Relaxed surfaces of Sc36Co13In5 (C2/m)

Miller indices refer to the conventional cell with roughly a = 12.9 Å, b = 8.8 Å, c = 19.9 Å, beta = 105.6°. A slab's termination, or an adsorbate's site, needn't be the most stable one. Unless it was free, the lattice is the bulk crystal's, which may come from another functional.

A (010) slab (26 Co, 10 In and 72 Sc atoms), relaxed in RPBE with the first 24 atoms held:
108
Lattice="12.9632 0 0 5.3761 19.4063 0 0 0 23.3558" pbc="T T F"
Sc 10.773 1.986 11.221
Sc 8.202 4.388 11.226
Sc 10.137 15.018 11.226
Sc 7.567 17.421 11.221
Sc 4.926 5.17 11.336
Sc 3.958 8.482 11.253
Sc 14.382 10.924 11.253
Sc 13.414 14.236 11.336
Sc 1.123 1.153 11.448
Sc 7.258 7.685 11.359
Sc 11.081 11.721 11.359
Sc 17.216 18.253 11.448
Sc 7.605 1.153 11.908
Sc 10.734 18.253 11.908
Sc 11.407 5.17 12.02
Sc 13.74 7.685 11.997
Sc 4.6 11.721 11.997
Sc 6.932 14.236 12.02
Sc 4.291 1.986 12.135
Sc 1.721 4.388 12.129
Sc 10.439 8.482 12.103
Sc 7.9 10.924 12.103
Sc 16.619 15.018 12.129
Sc 14.048 17.421 12.135
Sc 10.813 2.19 7.724
Sc 8.422 4.357 7.711
Sc 9.918 15.049 7.711
Sc 7.527 17.217 7.724
Sc 7.219 7.641 7.902
Sc 3.779 8.604 7.89
Sc 14.56 10.803 7.89
Sc 11.12 11.765 7.902
Sc 1.246 1.13 7.962
Sc 5.026 5.152 7.986
Sc 13.313 14.255 7.986
Sc 17.093 18.276 7.962
Co 12.107 0.974 9.246
Co 7.135 5.585 9.248
Co 11.204 13.822 9.248
Co 6.233 18.432 9.246
Co 5.156 7.303 9.29
In 9.17 9.703 9.321
Co 13.184 12.103 9.29
Sc 3.969 0.012 9.355
Sc 6.309 2.514 9.416
In 3.13 3.162 9.387
Co 10.595 4.295 9.435
Co 7.745 15.111 9.435
In 15.209 16.244 9.387
Sc 12.031 16.893 9.416
Sc 14.37 19.394 9.355
Co 8.953 2.608 9.479
In 12.588 6.434 9.456
Co 14.706 8.685 9.529
Co 3.634 10.722 9.529
In 5.751 12.973 9.456
Co 9.386 16.799 9.479
Sc 13.002 3.523 9.565
Sc 2.554 6.245 9.59
Sc 9.669 6.63 9.571
Sc 12.269 9.365 9.557
Sc 6.07 10.041 9.557
Sc 8.671 12.776 9.571
Sc 15.785 13.161 9.59
Sc 5.337 15.883 9.565
Co 6.482 0 10.046
Co 0 0 13.31
Sc 6.52 3.523 13.791
Sc 9.036 6.245 13.765
Sc 3.187 6.63 13.785
Co 8.224 8.685 13.826
Sc 5.787 9.365 13.799
Sc 12.552 10.041 13.799
Co 10.115 10.722 13.826
Sc 15.152 12.776 13.785
Sc 9.304 13.161 13.765
Sc 11.819 15.883 13.791
Sc 12.79 2.514 13.94
Co 2.472 2.608 13.877
Co 4.113 4.295 13.921
In 6.106 6.434 13.899
In 12.233 12.973 13.899
Co 14.226 15.111 13.921
Co 15.867 16.799 13.877
Sc 5.549 16.893 13.94
Sc 10.451 0.012 14.001
In 9.612 3.162 13.969
In 2.688 9.703 14.034
In 8.727 16.244 13.969
Sc 7.889 19.394 14.001
Co 5.625 0.974 14.11
Co 13.617 5.585 14.108
Co 11.637 7.303 14.065
Co 6.702 12.103 14.065
Co 4.722 13.822 14.108
Co 12.714 18.432 14.11
Sc 7.728 1.13 15.394
Sc 11.508 5.152 15.37
Sc 6.832 14.255 15.37
Sc 10.611 18.276 15.394
Sc 13.7 7.641 15.454
Sc 10.26 8.604 15.466
Sc 8.079 10.803 15.466
Sc 4.639 11.765 15.454
Sc 4.331 2.19 15.632
Sc 1.94 4.357 15.645
Sc 16.399 15.049 15.645
Sc 14.008 17.217 15.632

A (010) slab with N added as an adsorbate (26 Co, 10 In, 1 N and 72 Sc atoms), relaxed in RPBE with the first 66 atoms held:
109
Lattice="12.9632 0 0 5.3761 19.4063 0 0 0 23.3558" pbc="T T F"
Sc 10.813 2.19 6.474
Sc 8.422 4.357 6.461
Sc 9.918 15.049 6.461
Sc 7.527 17.217 6.474
Sc 3.779 8.604 6.64
Sc 14.56 10.803 6.64
Sc 1.246 1.13 6.712
Sc 5.026 5.152 6.736
Sc 7.219 7.641 6.652
Sc 11.12 11.765 6.652
Sc 13.313 14.255 6.736
Sc 17.093 18.276 6.712
Co 12.107 0.974 7.996
Co 7.135 5.585 7.998
Co 5.156 7.303 8.04
Co 13.184 12.103 8.04
Co 11.204 13.822 7.998
Co 6.233 18.432 7.996
Sc 3.969 0.012 8.105
In 3.13 3.162 8.137
In 9.17 9.703 8.071
In 15.209 16.244 8.137
Sc 14.37 19.394 8.105
Sc 6.309 2.514 8.166
Co 8.953 2.608 8.229
Co 10.595 4.295 8.185
In 12.588 6.434 8.206
In 5.751 12.973 8.206
Co 7.745 15.111 8.185
Co 9.386 16.799 8.229
Sc 12.031 16.893 8.166
Sc 13.002 3.523 8.315
Sc 2.554 6.245 8.34
Sc 9.669 6.63 8.321
Co 14.706 8.685 8.279
Sc 12.269 9.365 8.307
Sc 6.07 10.041 8.307
Co 3.634 10.722 8.279
Sc 8.671 12.776 8.321
Sc 15.785 13.161 8.34
Sc 5.337 15.883 8.315
Co 6.482 0 8.796
Sc 10.773 1.986 9.971
Sc 8.202 4.388 9.976
Sc 3.958 8.482 10.003
Sc 14.382 10.924 10.003
Sc 10.137 15.018 9.976
Sc 7.567 17.421 9.971
Sc 4.926 5.17 10.086
Sc 7.258 7.685 10.109
Sc 11.081 11.721 10.109
Sc 13.414 14.236 10.086
Sc 1.123 1.153 10.198
Sc 17.216 18.253 10.198
Sc 7.605 1.153 10.658
Sc 13.74 7.685 10.747
Sc 4.6 11.721 10.747
Sc 10.734 18.253 10.658
Sc 11.407 5.17 10.77
Sc 6.932 14.236 10.77
Sc 4.291 1.986 10.885
Sc 1.721 4.388 10.879
Sc 10.439 8.482 10.853
Sc 7.9 10.924 10.853
Sc 16.619 15.018 10.879
Sc 14.048 17.421 10.885
Co 5.388 19.395 12.062
Sc 6.521 3.536 12.543
Sc 9.033 6.243 12.513
Sc 3.181 6.636 12.538
Sc 15.171 12.769 12.533
Sc 9.282 13.166 12.531
Sc 11.846 15.877 12.548
Co 2.465 2.602 12.613
Co 8.193 8.656 12.585
Sc 5.76 9.41 12.568
Sc 12.537 10.038 12.55
Co 10.109 10.711 12.569
In 12.233 12.965 12.637
Co 15.909 16.807 12.624
Sc 12.788 2.512 12.687
In 9.612 3.161 12.714
Co 4.106 4.296 12.686
In 6.101 6.464 12.652
Co 6.676 12.123 12.748
Co 4.795 13.795 12.693
Co 14.285 15.146 12.671
In 8.724 16.234 12.739
Sc 5.592 16.88 12.659
Sc 7.896 19.392 12.749
Co 11.63 7.301 12.817
In 15.645 9.72 12.805
Sc 15.831 19.398 12.755
Co 5.634 0.976 12.855
Co 13.616 5.587 12.859
Co 12.717 18.423 12.863
Sc 7.737 1.127 14.134
Sc 11.505 5.151 14.118
Sc 10.618 18.27 14.138
Sc 13.696 7.647 14.205
Sc 10.244 8.6 14.217
Sc 8.062 10.803 14.173
Sc 4.338 2.197 14.372
Sc 1.945 4.36 14.392
Sc 6.76 14.22 14.371
Sc 14.038 17.201 14.383
Sc 4.667 11.9 14.452
Sc 16.539 14.965 14.503
N 5.015 13.722 15.233

A (010) slab with N added as an adsorbate (26 Co, 10 In, 1 N and 72 Sc atoms), relaxed in RPBE with the first 66 atoms held:
109
Lattice="12.9632 0 0 5.3761 19.4063 0 0 0 23.3558" pbc="T T F"
Sc 10.813 2.19 6.474
Sc 8.422 4.357 6.461
Sc 9.918 15.049 6.461
Sc 7.527 17.217 6.474
Sc 3.779 8.604 6.64
Sc 14.56 10.803 6.64
Sc 1.246 1.13 6.712
Sc 5.026 5.152 6.736
Sc 7.219 7.641 6.652
Sc 11.12 11.765 6.652
Sc 13.313 14.255 6.736
Sc 17.093 18.276 6.712
Co 12.107 0.974 7.996
Co 7.135 5.585 7.998
Co 5.156 7.303 8.04
Co 13.184 12.103 8.04
Co 11.204 13.822 7.998
Co 6.233 18.432 7.996
Sc 3.969 0.012 8.105
In 3.13 3.162 8.137
In 9.17 9.703 8.071
In 15.209 16.244 8.137
Sc 14.37 19.394 8.105
Sc 6.309 2.514 8.166
Co 8.953 2.608 8.229
Co 10.595 4.295 8.185
In 12.588 6.434 8.206
In 5.751 12.973 8.206
Co 7.745 15.111 8.185
Co 9.386 16.799 8.229
Sc 12.031 16.893 8.166
Sc 13.002 3.523 8.315
Sc 2.554 6.245 8.34
Sc 9.669 6.63 8.321
Co 14.706 8.685 8.279
Sc 12.269 9.365 8.307
Sc 6.07 10.041 8.307
Co 3.634 10.722 8.279
Sc 8.671 12.776 8.321
Sc 15.785 13.161 8.34
Sc 5.337 15.883 8.315
Co 6.482 0 8.796
Sc 10.773 1.986 9.971
Sc 8.202 4.388 9.976
Sc 3.958 8.482 10.003
Sc 14.382 10.924 10.003
Sc 10.137 15.018 9.976
Sc 7.567 17.421 9.971
Sc 4.926 5.17 10.086
Sc 7.258 7.685 10.109
Sc 11.081 11.721 10.109
Sc 13.414 14.236 10.086
Sc 1.123 1.153 10.198
Sc 17.216 18.253 10.198
Sc 7.605 1.153 10.658
Sc 13.74 7.685 10.747
Sc 4.6 11.721 10.747
Sc 10.734 18.253 10.658
Sc 11.407 5.17 10.77
Sc 6.932 14.236 10.77
Sc 4.291 1.986 10.885
Sc 1.721 4.388 10.879
Sc 10.439 8.482 10.853
Sc 7.9 10.924 10.853
Sc 16.619 15.018 10.879
Sc 14.048 17.421 10.885
Co 0.003 0.014 12.069
Sc 6.499 3.496 12.534
Co 4.016 4.18 12.52
Sc 3.143 6.608 12.513
Co 8.661 9.235 12.549
Sc 15.163 12.758 12.517
Sc 9.316 13.21 12.521
Sc 11.823 15.891 12.538
Co 2.354 2.467 12.621
Sc 12.698 2.527 12.646
Sc 12.584 10.024 12.558
Co 15.872 16.826 12.61
Sc 10.437 0.028 12.741
In 9.581 3.19 12.681
In 5.972 6.306 12.65
Sc 6.046 9.265 12.651
Co 10.239 10.919 12.73
In 12.247 12.973 12.679
Co 14.225 15.109 12.67
In 8.73 16.255 12.718
Sc 5.543 16.897 12.684
Co 13.526 5.66 12.786
Sc 8.903 6.516 12.788
In 2.76 9.684 12.764
Co 6.742 12.11 12.841
Co 4.729 13.773 12.829
Sc 7.903 19.335 12.757
Co 5.592 0.979 12.872
Co 11.673 7.49 12.9
Co 12.723 18.453 12.859
Sc 6.813 14.267 14.117
Sc 7.712 1.142 14.151
Sc 11.383 5.118 14.249
Sc 13.723 7.665 14.189
Sc 4.653 11.71 14.17
Sc 10.625 18.281 14.155
Sc 1.826 4.334 14.269
N 10.242 6.723 14.338
Sc 16.387 15.021 14.347
Sc 4.256 2.198 14.371
Sc 8.118 11.016 14.389
Sc 14.015 17.214 14.373
Sc 10.362 8.706 14.566

A (010) slab (26 Co, 10 In and 72 Sc atoms), relaxed in RPBE with the first 66 atoms held:
108
Lattice="12.9632 0 0 5.3761 19.4063 0 0 0 23.3558" pbc="T T F"
Sc 10.813 2.19 6.474
Sc 8.422 4.357 6.461
Sc 9.918 15.049 6.461
Sc 7.527 17.217 6.474
Sc 3.779 8.604 6.64
Sc 14.56 10.803 6.64
Sc 1.246 1.13 6.712
Sc 5.026 5.152 6.736
Sc 7.219 7.641 6.652
Sc 11.12 11.765 6.652
Sc 13.313 14.255 6.736
Sc 17.093 18.276 6.712
Co 12.107 0.974 7.996
Co 7.135 5.585 7.998
Co 5.156 7.303 8.04
Co 13.184 12.103 8.04
Co 11.204 13.822 7.998
Co 6.233 18.432 7.996
Sc 3.969 0.012 8.105
In 3.13 3.162 8.137
In 9.17 9.703 8.071
In 15.209 16.244 8.137
Sc 14.37 19.394 8.105
Sc 6.309 2.514 8.166
Co 8.953 2.608 8.229
Co 10.595 4.295 8.185
In 12.588 6.434 8.206
In 5.751 12.973 8.206
Co 7.745 15.111 8.185
Co 9.386 16.799 8.229
Sc 12.031 16.893 8.166
Sc 13.002 3.523 8.315
Sc 2.554 6.245 8.34
Sc 9.669 6.63 8.321
Co 14.706 8.685 8.279
Sc 12.269 9.365 8.307
Sc 6.07 10.041 8.307
Co 3.634 10.722 8.279
Sc 8.671 12.776 8.321
Sc 15.785 13.161 8.34
Sc 5.337 15.883 8.315
Co 6.482 0 8.796
Sc 10.773 1.986 9.971
Sc 8.202 4.388 9.976
Sc 3.958 8.482 10.003
Sc 14.382 10.924 10.003
Sc 10.137 15.018 9.976
Sc 7.567 17.421 9.971
Sc 4.926 5.17 10.086
Sc 7.258 7.685 10.109
Sc 11.081 11.721 10.109
Sc 13.414 14.236 10.086
Sc 1.123 1.153 10.198
Sc 17.216 18.253 10.198
Sc 7.605 1.153 10.658
Sc 13.74 7.685 10.747
Sc 4.6 11.721 10.747
Sc 10.734 18.253 10.658
Sc 11.407 5.17 10.77
Sc 6.932 14.236 10.77
Sc 4.291 1.986 10.885
Sc 1.721 4.388 10.879
Sc 10.439 8.482 10.853
Sc 7.9 10.924 10.853
Sc 16.619 15.018 10.879
Sc 14.048 17.421 10.885
Co 12.966 0.021 12.074
Sc 6.502 3.496 12.534
Co 4.004 4.179 12.534
Sc 3.154 6.608 12.528
Sc 15.168 12.758 12.522
Sc 9.315 13.203 12.519
Sc 11.825 15.892 12.538
Co 2.347 2.472 12.62
Sc 8.925 6.458 12.604
Co 8.668 9.158 12.557
Sc 6.013 9.258 12.644
Sc 12.611 10.047 12.559
Co 15.873 16.83 12.613
Sc 10.432 0.028 12.739
Sc 12.707 2.544 12.667
In 9.57 3.216 12.709
In 5.987 6.306 12.68
Co 10.279 10.895 12.728
In 12.248 12.978 12.681
Co 14.228 15.109 12.672
In 8.732 16.25 12.719
Sc 5.544 16.9 12.684
Co 13.551 5.589 12.835
In 2.756 9.677 12.775
Co 6.759 12.101 12.842
Co 4.736 13.766 12.83
Sc 7.906 19.332 12.751
Co 5.606 0.965 12.864
Co 11.622 7.369 12.853
Co 12.736 18.441 12.867
Sc 11.444 5.19 14.106
Sc 6.822 14.257 14.119
Sc 7.715 1.139 14.151
Sc 13.707 7.628 14.216
Sc 4.665 11.709 14.172
Sc 10.629 18.276 14.158
Sc 1.869 4.309 14.329
Sc 16.4 15.021 14.344
Sc 4.272 2.177 14.361
Sc 10.405 8.67 14.377
Sc 8.139 10.964 14.361
Sc 14.023 17.205 14.386
